Relaxed point defects in BiGaO3 (R3c)

Each is one defect in a periodic cell, named by the atoms that it adds and removes. Nearby atoms may have rearranged, and its site needn't be the most stable one. Unless it was free, the lattice is the bulk crystal's, which may come from another functional.

One O vacancy (Bi16Ga16O47), relaxed in r2SCAN+rVV10:
79
Lattice="5.509 9.5419 0 0 -19.0837 0 0 6.3612 -9.0872" pbc="T T T"
Bi 0.047 -3.184 -9.077
Bi 2.754 1.571 -9.067
Bi 5.467 -3.175 -9.048
Bi 2.79 11.046 -9.029
Ga 0.01 -6.369 -8.317
Ga 0.035 3.178 -8.301
Ga 2.756 7.893 -8.299
Ga 2.746 -1.599 -8.24
O 1.143 -11.72 -7.382
O 1.293 -7.508 -7.43
O 0.386 -4.709 -7.401
O 4.048 -2.702 -7.359
O 1.132 -2.144 -7.363
O 3.11 0.083 -7.372
O 1.314 2.062 -7.381
O 3.906 2.646 -7.415
O 0.297 4.838 -7.371
O 4.053 6.773 -7.415
O 3.084 9.528 -7.398
O 3.997 12.036 -7.424
Bi 0.047 -9.543 -6.812
Bi 2.741 4.766 -6.819
Bi 5.38 9.604 -6.809
Bi 2.724 -4.905 -6.748
Ga 0.019 -3.174 -6.027
Ga 5.485 -3.185 -6.002
Ga 2.757 1.588 -6.025
Ga 2.681 -7.668 -5.83
O 1.484 -9.044 -5.106
O 4.222 -4.339 -5.065
O 1.615 -3.821 -5.1
O 5.185 -1.495 -5.107
O 1.48 0.487 -5.078
O 4.391 1.074 -5.137
O 2.454 3.265 -5.117
O 4.241 5.228 -5.147
O 1.605 5.8 -5.117
O 5.159 8.038 -5.125
O 4.331 10.586 -5.099
Bi 2.76 -11.087 -4.549
Bi 2.738 -1.496 -4.547
Bi 0.042 3.19 -4.53
Bi 5.495 3.208 -4.537
Ga 2.764 4.792 -3.761
Ga 0.006 -9.517 -3.749
Ga 2.804 -4.642 -3.664
Ga 5.503 9.552 -3.735
O 4.022 -5.9 -2.889
O 1.236 -5.376 -2.885
O 1.272 -1.121 -2.85
O 3.867 -0.492 -2.882
O 4.092 3.687 -2.885
O 3.101 6.458 -2.868
O 1.164 -14.877 -2.846
O 1.279 -10.641 -2.832
O 3.89 -10.094 -2.848
O 0.326 -7.855 -2.846
O 3.116 -3.017 -2.817
O 0.307 1.681 -2.831
Bi 0.053 -12.695 -2.269
Bi 2.739 1.602 -2.263
Bi 5.502 6.352 -2.26
Bi 2.761 -7.949 -2.236
Ga 2.773 -11.143 -1.469
Ga 0.022 -6.392 -1.479
Ga 5.508 -6.356 -1.467
Ga 2.762 -1.58 -1.465
O 1.491 -12.272 -0.594
O 2.474 -9.476 -0.552
O 4.217 -7.462 -0.563
O 1.61 -6.954 -0.551
O 5.161 -4.676 -0.603
O 1.492 -2.708 -0.564
O 4.407 -2.097 -0.593
O 2.412 0.094 -0.599
O 4.216 2.058 -0.602
O 1.587 2.616 -0.558
O 5.255 4.827 -0.61
O 4.392 7.368 -0.597
